Relaxed structures: amorphous Ge46S22Se19Te13

A learned potential made each cell by melting and quenching, and DFT then relaxed it at 0 K.

A cell of the glass, with its volume free (Ge46S22Se19Te13), relaxed in r2SCAN+rVV10:
100
Lattice="13.8608 0 0 0 13.8608 0 0 0 13.8608" pbc="T T T"
Ge 10.038 12.378 0.152
Te 3.782 6.68 0.413
Te 12.101 0.02 0.483
S 6.879 4.897 0.463
Se 5.303 13.302 0.899
Te 2.888 10.679 1.198
S 9.311 1.909 1.321
Ge 8.176 6.659 1.275
Te 3.735 2.945 1.596
Ge 11.357 2.965 1.584
Se 13.033 9.412 1.582
Ge 10.261 5.353 1.757
Ge 7.373 2.936 1.921
Ge 1.841 7.613 2.222
Se 0.556 5.249 2.294
Ge 5.239 5.226 2.302
Ge 0.432 11.353 2.253
Ge 9.735 11.67 2.507
Ge 1.285 2.9 2.82
S 9.578 9.456 2.787
Ge 13.204 13.67 2.921
Ge 5.617 9.083 3.016
Ge 5.118 1.177 3.053
S 7.033 7.155 3.133
Se 7.524 12.33 3.159
S 11.338 6.678 3.385
Ge 11.718 9.018 3.544
S 3.729 7.607 3.787
Se 2.922 0.145 4.001
Se 11.958 2.47 4.013
Se 11.477 12.283 4.025
Ge 13.104 5.191 4.446
Se 8.64 4.549 4.459
Se 1.31 10.527 4.563
Ge 3.739 11.671 4.817
Ge 9.256 7.005 5.105
S 9.05 0.882 5.22
Se 1.939 3.597 5.151
Ge 7.343 11.443 5.336
S 5.751 2.662 5.407
Ge 10.046 2.924 5.387
Se 6.116 9.445 5.481
Ge 2.186 1.396 5.928
Ge 3.035 8.356 5.904
Te 0.596 7.141 6.033
Ge 12.449 8.98 6.137
Ge 7.114 1.117 6.256
Te 13.761 0.16 6.372
S 6.102 12.973 6.429
S 11.082 7.086 6.749
Te 9.513 10.975 6.766
Ge 1.083 11.687 6.753
Se 4.086 6.19 7.129
S 3.25 11.915 7.089
S 7.814 6.399 7.318
Ge 5.583 3.668 7.59
Te 10.747 3.379 7.836
Ge 10.814 13.267 7.831
Te 3.812 1.537 8.099
S 7.222 1.761 8.405
Te 0.676 4.179 8.624
Ge 9.574 7.196 8.615
Ge 6.043 6.837 8.743
Te 0.31 10.309 8.836
Ge 9.461 1.329 8.924
Ge 8.559 9.584 8.875
Ge 2.687 9.064 9.036
Te 5.894 9.651 8.955
Ge 2.507 6.287 9.051
S 1.177 13.843 9.707
Ge 1.903 2.064 9.837
Se 11.289 12.17 9.972
S 11.57 5.809 10.136
Se 4.065 5.112 10.592
Ge 9.193 11.162 10.663
S 7.603 12.723 10.914
Ge 13.42 4.858 10.952
Te 9.681 2.084 11.434
S 3.93 12.173 11.441
Se 8.358 6.97 11.524
Ge 5.37 8.353 11.526
S 2.925 8.925 11.456
Ge 13.66 13.551 11.602
S 5.116 1.719 11.995
Ge 10.722 6.86 11.957
Se 11.803 8.963 11.987
S 0.825 6.337 12.053
Se 13.261 2.852 12.204
Ge 1.786 2.719 12.27
S 0.288 11.3 12.256
Ge 2.652 5.102 12.494
Ge 2.425 10.901 12.503
Ge 8.494 0.054 12.63
Ge 9.925 10.181 12.799
Ge 3.998 0.022 12.85
Se 6.228 9.865 13.267
Ge 8.175 8.508 13.429
Se 1.738 0.631 13.483
S 11.39 5.558 13.598
Ge 6.656 1.33 13.771

A cell of the glass, with its volume free (Ge46S22Se19Te13), relaxed in r2SCAN+rVV10:
100
Lattice="13.9831 0 0 0 13.9831 0 0 0 13.9831" pbc="T T T"
Se 11.602 3.473 0.039
Ge 8.296 12.7 0.012
Ge 3.05 13.002 0.141
S 8.303 6.081 0.448
Ge 13.224 1.476 0.592
Ge 13.336 8.986 0.565
Ge 5.718 3.798 0.788
Se 1.332 2.891 0.936
Te 0.003 6.338 0.9
Ge 7.069 7.871 1.021
Te 6.035 12.431 1.32
Se 9.888 13.819 1.432
S 8.438 9.55 1.479
S 1.475 9.598 1.456
Ge 8.425 1.669 1.828
Ge 11.822 5.088 1.818
S 4.646 1.99 2.12
Te 3.792 5.614 2.05
Ge 9.39 5.556 2.353
Ge 12.157 11.531 2.41
Ge 6.367 0.61 2.677
Ge 0.684 11.316 2.803
Ge 5.523 7.357 2.872
S 12.957 1.483 3.009
Se 11.911 9.047 2.997
Te 2.496 13.119 2.993
Ge 1.393 1.983 3.436
Ge 2.144 8.154 3.352
Ge 9.129 3.357 3.535
Se 4.351 9.272 3.501
Ge 12.686 3.681 3.707
Ge 4.084 3.544 4.002
S 9.096 7.011 4.077
S 0.775 4.162 4.291
S 11.7 12.487 4.526
Ge 6.989 6.453 4.675
Te 6.816 3.815 4.895
Se 1.167 10.121 4.947
Ge 13.085 8.92 5.068
Ge 10.03 10.799 5.064
Ge 6.604 13.865 5.081
S 13.441 6.717 5.19
Se 8.847 0.537 5.421
Te 6.318 11.371 5.491
Te 11.107 3.525 5.762
S 3.163 6.029 5.805
Ge 13.02 12.219 6.584
Se 0.252 1.165 6.679
Ge 1.084 6.415 6.7
Ge 9.425 12.568 6.742
Ge 3.965 2.278 6.758
Se 11.704 9.801 6.81
Se 2.78 12.53 6.921
S 5.744 0.731 7.05
Te 6.525 7.516 7.074
Ge 13.209 3.27 7.35
S 11.323 13.516 7.683
Ge 2.35 0.683 7.81
Ge 4.328 6.086 7.752
Ge 5.097 12.381 7.818
Se 1.297 8.419 7.918
S 0.613 4.85 8.199
S 10.473 6.433 8.202
S 8.328 12.45 8.743
Ge 8.282 0.961 8.873
Te 4.671 3.783 8.852
Ge 8.323 6.858 9.316
Ge 2.974 7.468 9.319
Se 12.136 2.834 9.466
Ge 12.014 7.944 9.49
Te 8.143 4.17 9.701
Ge 10.658 4.713 9.739
Ge 10.59 12.494 9.844
S 4.057 9.32 9.882
Se 13.909 12.637 9.95
S 10.332 9.432 10.139
Ge 1.844 0.07 10.167
Te 6.107 0.956 10.592
S 1.991 6.322 10.93
Se 9.952 0.863 10.962
Te 3.868 12.619 11.214
Se 1.21 1.905 11.535
Te 11.354 6.293 11.749
Se 5.701 6.387 11.67
Ge 2.926 10.11 11.668
Se 0.57 9.408 11.826
S 7.061 10.016 11.906
Ge 13.792 11.688 12.129
Ge 8.001 0.484 12.29
Ge 10.982 9.463 12.371
Ge 13.42 4.735 12.607
Se 4.296 3.413 12.734
S 11.655 11.683 12.689
Ge 3.44 6.033 12.769
Ge 5.904 8.393 12.887
Ge 2.75 1.61 13.38
Ge 8.812 10.339 13.35
S 3.854 9.102 13.499
Se 7.898 2.508 13.614
S 0.67 12.724 13.89

A cell of the glass, with its volume free (Ge46S22Se19Te13), relaxed in r2SCAN+rVV10:
100
Lattice="13.839 0 0 0 13.839 0 0 0 13.839" pbc="T T T"
Se 7.496 0.224 0.151
Te 4.159 4.265 0.167
S 3.791 0.538 0.277
Ge 8.582 10.77 0.552
Se 4.953 11.021 0.735
Se 10.919 9.654 0.81
Ge 2.534 11.828 0.865
Ge 5.92 6.152 0.952
S 7.517 8.618 1.041
Se 8.021 4.05 1.134
Ge 0.184 5.361 1.093
Ge 11.386 4.88 1.178
Ge 2.367 9.029 1.161
Ge 9.692 7.392 1.309
Ge 12.927 11.379 1.48
Ge 6.482 2.114 1.732
Te 11.841 2.329 1.907
Te 0.228 7.773 2.101
Se 3.954 7.336 2.233
S 11.187 12.694 2.435
S 1.37 4.081 2.611
S 8.136 11.262 2.897
Se 1.488 0.147 3.291
Ge 7.432 9.141 3.296
Te 8.519 1.281 3.381
Ge 10.537 10.522 3.438
Ge 13.362 3.393 3.688
Se 13.55 10.468 3.678
Ge 5.119 8.487 3.999
Se 4.012 2.976 4.086
Te 9.355 7.576 4.062
Ge 9.113 3.883 4.172
S 5.127 13.293 4.182
Se 12.443 5.501 4.335
Ge 3.361 0.763 4.642
S 6.954 4.698 4.571
Se 3.474 10.097 4.626
Ge 11.429 13.748 4.633
Ge 13.819 12.662 4.697
Ge 0.88 6.477 5.173
Ge 5.936 2.948 5.505
S 13.661 2.214 5.576
S 5.021 7.086 5.731
Ge 7.437 0.963 5.762
Ge 4.777 11.815 5.932
S 6.779 10.746 6.028
Te 10.329 11.588 5.971
S 1.252 11.698 6.385
Ge 3.221 8.305 6.585
S 3.037 0.966 6.821
Te 9.349 2.677 6.814
Ge 11.596 5.61 6.922
S 13.262 7.411 6.916
Ge 8.01 12.475 6.962
Ge 13.401 3.809 7.187
Se 1.738 4.804 7.174
Ge 13.124 10.563 7.374
Ge 2.977 12.715 7.805
Se 5.498 3.855 7.873
Te 8.103 6.899 7.87
S 12.335 12.744 8.263
Ge 1.287 7.101 8.38
S 6.408 0.382 8.499
Se 4.417 9.317 8.56
Ge 7.942 4.127 8.745
S 10.961 9.261 9.01
Ge 0.513 13.727 8.993
Te 12.842 2.153 9.298
Ge 5.996 7.748 9.37
Se 0.673 10.002 9.448
Ge 5.221 2.019 9.521
Se 11.308 5.385 9.671
Se 8.807 11.597 9.778
Ge 9.897 7.412 9.875
Ge 10.721 13.352 9.894
Se 3.019 1.449 10.062
Ge 13.52 6.334 10.287
Ge 7.252 13.257 10.371
S 5.051 6.016 10.466
Ge 12.487 9.701 10.618
Se 1.188 4.494 11.204
S 5.354 12.487 11.24
S 6.2 2.769 11.439
Ge 0.448 13.032 11.443
Te 6.88 9.054 11.475
Ge 7.835 1.301 11.828
S 8.294 5.501 11.871
S 9.841 2.223 11.954
Ge 13.084 2.951 11.952
Te 11.844 11.915 11.984
Se 2.088 11.52 12.226
Ge 9.184 7.586 12.282
Te 12.739 7.79 12.372
Ge 2.754 2.022 12.528
Ge 5.267 7.135 12.474
Te 2.645 8.002 12.467
S 0.495 1.053 12.832
Ge 9.644 4.201 13.168
Ge 2.023 5.552 13.267
Ge 5.375 12.994 13.412

A cell of the glass, with its volume free (Ge46S22Se19Te13), relaxed in r2SCAN+rVV10:
100
Lattice="13.7166 0 0 0 13.7166 0 0 0 13.7166" pbc="T T T"
Se 2.354 11.034 0.002
S 13.268 6.402 0.185
Se 8.79 9.485 0.241
S 5.748 5.48 0.438
Ge 11.229 7.798 0.389
Se 12.719 9.945 0.423
Te 9.703 1.336 0.51
Ge 3.945 4.128 0.565
Ge 0.429 4.129 0.733
S 9.453 5.415 0.66
Te 6.663 12.786 0.657
Ge 3.313 13.576 0.838
Se 1.227 1.313 1.157
Se 4.82 2.068 1.41
Ge 12.94 13.523 1.376
Te 5.25 8.979 1.461
Ge 10.009 3.58 1.816
Se 2.416 5.053 2.094
Ge 3.118 10.462 2.4
Ge 8.466 10.321 2.458
Se 12.256 3.794 2.821
Se 1.468 8.485 2.834
Ge 12.996 9.865 2.921
Te 10.492 11.974 2.932
S 0.513 12.071 2.855
Se 11.379 7.207 3.045
S 7.8 6.746 3.155
Ge 12.328 1.399 3.391
Ge 6.1 10.907 3.353
Ge 2.408 1.886 3.546
S 8.632 3.414 3.566
Ge 5.467 7.367 3.637
Ge 9.352 8.357 3.59
Ge 8.586 0.114 3.712
S 3.604 13.574 4.09
Ge 5.315 3.728 4.269
S 0.339 1.303 4.932
Ge 8.802 5.372 4.94
S 6.247 9.175 5.025
Ge 0.227 12.699 5.052
Se 0.564 5.651 5.262
Ge 1.716 8.11 5.342
Te 10.51 1.037 5.42
Se 6.356 1.78 5.455
Ge 12.002 7.001 5.55
Ge 11.445 12.235 5.583
S 3.332 3.461 5.655
S 9.667 8.587 5.824
Te 7.585 12.38 5.842
Ge 2.614 12.576 5.803
S 13.254 9.071 5.866
Se 6.376 5.397 6.039
S 3.05 10.388 5.993
Ge 9.507 10.761 6.487
Ge 4.216 6.701 6.65
Ge 4.51 2.011 6.86
Ge 5.272 10.251 6.951
S 12.024 3.57 7.065
S 8.734 3.473 7.477
Ge 13.673 5.023 7.491
Te 3.252 0.074 8.02
S 5.224 8.156 8.221
Ge 13.472 8.95 8.23
Se 12.796 12.641 8.181
Ge 7.13 4.774 8.425
S 1.897 7.794 8.388
Se 12.354 6.748 8.544
Ge 3.451 5.079 8.595
Ge 7.576 7.502 8.657
S 1.459 3.964 8.771
Se 5.08 3.151 8.945
Ge 10.529 4.007 8.859
Ge 13.031 1.296 8.975
Te 9.209 10.011 8.966
Ge 9.439 12.963 9.296
S 10.627 1.587 9.687
Se 2.458 11.021 10.08
Te 6.906 13.622 10.07
Ge 2.105 8.676 10.4
Ge 6.457 10.951 10.453
Ge 13.221 11.689 10.456
Ge 3.882 5.556 11.025
Te 7.938 3.69 11.25
Ge 13.232 6.261 11.318
Te 7.219 7.854 11.321
Se 10.759 7.03 11.397
S 0.051 8.645 11.363
Te 0.049 0.485 11.652
Te 10.339 12.266 11.796
Ge 11.231 1.288 11.947
S 3.439 7.646 11.859
Ge 4.095 11.438 11.948
Se 3.689 0.183 12.009
Ge 6.195 5.569 11.953
Se 12.029 3.605 12.245
S 2.908 3.919 12.275
Ge 10.057 4.924 12.26
Ge 7.87 11.303 12.596
Ge 6.021 1.114 12.673
Ge 0.999 8.448 13.673

A cell of the glass, with its volume free (Ge46S22Se19Te13), relaxed in r2SCAN+rVV10:
100
Lattice="14.0053 0 0 0 14.0053 0 0 0 14.0053" pbc="T T T"
Se 6.782 1.301 0.225
Te 12.796 0.582 0.564
S 0.666 10.891 0.562
Ge 1.093 4.159 0.962
Ge 10.984 5.909 1.035
Ge 10.324 11.335 0.981
Ge 13.905 8.605 1.11
Te 3.199 13.736 1.452
S 9.952 3.88 1.661
Te 4.757 4.118 1.884
Te 3.052 8.237 2.048
S 9.39 13.891 1.967
Te 6.054 10.659 2.218
Ge 13.991 12.543 2.217
Se 8.875 7.796 2.335
Ge 5.778 7.951 2.284
Ge 2.638 5.688 2.363
Ge 7.265 0.337 2.597
Se 0.115 2.804 2.646
Ge 8.734 10.241 2.648
S 12.282 6.403 2.937
S 11.942 11.621 2.939
Ge 11.089 13.806 3.67
Ge 9.564 4.229 3.797
Ge 13.279 4.664 3.906
Se 7.86 2.548 4.301
Ge 5.73 3.734 4.315
Ge 8.636 6.498 4.384
Te 1.553 5.645 4.767
Ge 9.581 10.324 5.019
Ge 0.852 12.135 4.979
S 4.634 12.193 5.025
Te 6.139 6.157 5.093
S 2.976 1.479 5.226
Te 11.496 3.596 5.471
Ge 4.09 9.839 5.497
Se 9.461 12.871 5.452
Ge 2.867 13.346 5.904
S 7.41 9.95 5.972
S 9.705 7.342 6.143
Ge 4.594 2.664 6.266
Se 1.624 10.126 6.343
Te 13.343 13.946 6.351
Se 11.996 10.247 6.795
Ge 6.227 11.874 6.987
Ge 11.298 12.493 7.03
S 5.916 1.223 7.367
Se 3.607 6.53 7.541
S 1.205 3.505 7.722
Ge 8.234 8.411 7.661
Ge 3.344 4.199 7.803
Se 13.795 7.01 7.844
Se 4.759 10.021 7.94
Ge 6.113 6.685 8.017
S 9.23 2.428 8.09
Se 3.142 13.295 8.314
Ge 2.396 11.008 8.47
Ge 10.634 9.262 8.572
Ge 0.02 4.965 8.949
Ge 7.154 2.216 9.009
S 0.014 11.693 9.079
Se 12.358 3.292 9.165
S 8.097 12.865 9.218
S 9.223 5.926 9.327
Ge 10.333 12.679 9.336
Ge 6.29 4.506 9.373
Ge 10.095 3.866 9.567
Ge 12.622 8.213 9.589
Ge 0.417 14.003 9.592
Se 4.063 3.914 10.117
S 5.642 7.57 10.158
Se 2.352 9.654 10.429
S 10.688 10.726 10.364
Ge 3.414 6.56 10.582
Te 11.704 0.408 10.69
Ge 13.999 10.042 10.715
Ge 7.399 0.458 10.778
S 1.08 5.005 10.929
Ge 7.249 9.065 10.936
Ge 7.868 5.336 11.117
S 11.88 6.679 11.08
Se 5.033 13.96 11.142
Se 9.38 3.558 11.829
Te 1.669 13.126 11.858
Ge 13.717 6.248 12.229
Se 5.224 9.773 12.467
Se 8.103 7.192 12.684
Ge 13.131 11.048 12.83
Ge 8.805 0.193 12.985
S 0.931 7.888 13.014
S 8.274 11.818 13.009
Ge 11.449 12.93 13.003
Te 4.315 5.694 13.065
S 2.083 2.86 13.407
Ge 5.059 13.731 13.553
Ge 1.378 0.755 13.793
Se 12.979 4.612 13.791
Ge 5.838 7.661 13.763
Te 11.464 9.139 13.784
Ge 6.209 11.549 13.765

A cell of the glass, with its volume free (Ge46S22Se19Te13), relaxed in r2SCAN+rVV10:
100
Lattice="13.8345 0 0 0 13.8345 0 0 0 13.8345" pbc="T T T"
Ge 5.403 2.295 0.543
S 4.278 11.38 0.517
Ge 13.137 7.769 0.6
Ge 2.744 13.221 0.612
Se 4.379 7.765 0.657
Te 7.541 13.228 0.714
Te 10.709 2.221 0.757
Se 11.031 6.659 0.87
Se 0.505 1.847 1.419
Te 3.738 4.364 1.514
S 0.932 6.538 1.469
S 13.173 9.644 1.817
S 4.225 0.777 1.93
Ge 8.493 1.456 2.027
Ge 8.78 11.031 1.989
Ge 1.593 9.696 2.171
S 6.877 2.945 2.422
Se 7.025 6.721 2.6
Ge 2.537 2.314 2.713
S 12.312 12.929 3.009
Ge 11.859 1.868 3.282
Te 1.958 12.07 3.369
Te 6.5 10.718 3.542
Ge 10.192 12.497 3.559
Ge 8.888 5.865 3.894
S 10.605 8.984 3.938
Te 11.224 4.54 4.01
Ge 3.679 5.695 4.145
Se 9.421 0.958 4.205
S 2.046 8.521 4.156
Ge 7.024 8.282 4.455
Te 1.178 4.79 4.775
Ge 3.55 10.289 4.781
Ge 6.327 2.248 4.954
Ge 13.554 13.168 5.074
Ge 2.326 2.401 5.316
S 4.42 3.606 5.269
Ge 10.76 10.8 5.297
S 7.842 4.479 5.44
Ge 9.298 7.83 5.355
Se 4.743 13.738 5.355
Ge 0.066 8.314 5.594
S 5.423 7.649 5.854
Ge 6.892 12.482 5.852
Se 13.023 10.864 6.063
Se 11.577 0.464 6.507
Ge 10.016 3.85 6.46
Ge 6.373 5.701 7.075
Ge 9.936 6.277 7.199
Ge 2.848 10.056 7.233
Te 9.066 10.177 7.259
S 1.29 8.463 7.555
S 5.877 11.72 7.902
Ge 4.4 13.654 7.853
S 8.308 0.746 7.989
Te 1.86 12.416 7.985
Ge 1.199 4.986 8.093
S 12.571 3.558 8.302
Ge 13.023 1.192 8.408
S 6.196 2.939 8.441
S 8.078 6.683 8.383
Se 11.82 7.199 8.358
Ge 5.079 9.541 8.361
Te 2.239 2.403 8.539
Se 3.719 5.996 8.451
Ge 10.122 13.054 8.451
Ge 10.722 9.153 9.065
Ge 4.271 3.774 9.191
Ge 9.404 2.471 9.42
Ge 6.502 0.837 9.619
Se 12.288 10.832 9.659
Se 11.195 0.809 10.171
S 0.723 5.597 10.397
Ge 12.99 4.045 10.472
Ge 2.315 12.303 10.685
S 9.49 8.445 10.8
Te 3.887 10.146 10.773
S 8.493 12.061 10.775
S 5.9 7.292 10.881
Ge 3.514 6.47 11.014
Ge 6.865 5.03 11.055
S 4.438 4.209 11.419
Se 8.025 1.843 11.529
Se 10.954 4.798 11.452
Se 13.804 2.222 11.75
Te 3.769 0.411 11.772
Ge 9.051 10.268 11.967
Ge 12.649 10.362 11.97
Se 13.532 8.168 12.099
Ge 5.447 11.963 12.331
Ge 9.451 13.686 12.296
Te 0.37 12.35 12.498
Ge 6.259 7.535 13.078
Se 7.442 5.547 13.439
Se 7.187 9.74 13.393
Ge 2.093 5.56 13.509
Se 10.814 10.721 13.515
Ge 0.397 3.646 13.616
Ge 11.813 4.611 13.685
Ge 2.834 9.587 13.689
